Relaxed surfaces of EuF2 (Fm-3m)

Miller indices refer to the conventional cell with roughly a = 5.8 Å. A slab's termination, or an adsorbate's site, needn't be the most stable one. Unless it was free, the lattice is the bulk crystal's, which may come from another functional.

A (111) slab (9 Eu and 18 F atoms, net moment 63 μB), relaxed in HSE06+D4 with the first 15 atoms held:
27
Lattice="0 7.112 0 -6.1592 3.556 0 0 0 23.8416" pbc="T T F"
F -2.053 1.185 6.555
F -4.106 4.741 6.555
F 0 4.741 6.555
Eu 0 0 7.336
Eu -2.053 3.556 7.336
Eu -4.106 7.112 7.336
F -4.106 2.371 8.19
F 0 2.371 8.19
F -2.053 5.927 8.19
F 0 0 9.816
F -2.053 3.556 9.816
F -4.106 7.112 9.816
Eu -4.106 2.371 10.671
Eu 0 2.371 10.671
Eu -2.053 5.927 10.671
F -2.053 1.185 11.536
F -4.106 4.741 11.536
F 0 4.741 11.536
F -4.106 2.371 13.168
F 0 2.371 13.168
F -2.053 5.927 13.168
Eu -2.053 1.185 14.024
Eu -4.106 4.741 14.024
Eu 0 4.741 14.024
F 0 0 14.829
F -2.053 3.556 14.829
F -4.106 7.112 14.829

A (111) slab with CO added as an adsorbate (1 C, 9 Eu, 18 F and 1 O atoms, net moment 63 μB), relaxed in HSE06+D4 with the first 15 atoms held:
29
Lattice="0 7.112 0 -6.1592 3.556 0 0 0 23.8416" pbc="T T F"
F -2.053 1.185 6.555
F -4.106 4.741 6.555
F 0 4.741 6.555
Eu 0 0 7.336
Eu -2.053 3.556 7.336
Eu -4.106 7.112 7.336
F -4.106 2.371 8.19
F 0 2.371 8.19
F -2.053 5.927 8.19
F 0 0 9.816
F -2.053 3.556 9.816
F -4.106 7.112 9.816
Eu -4.106 2.371 10.671
Eu 0 2.371 10.671
Eu -2.053 5.927 10.671
F -4.107 4.741 11.536
F 0.001 4.741 11.536
F -2.053 8.296 11.523
F -0.014 2.361 13.172
F -2.053 5.937 13.17
F -4.092 9.473 13.172
Eu -4.107 4.738 14.024
Eu -6.158 8.294 14.024
Eu -2.053 8.288 14.059
F -4.131 7.094 14.849
F -6.134 10.65 14.849
F -2.053 3.587 14.855
C -2.053 1.444 16.984
O -2.053 1.703 18.075
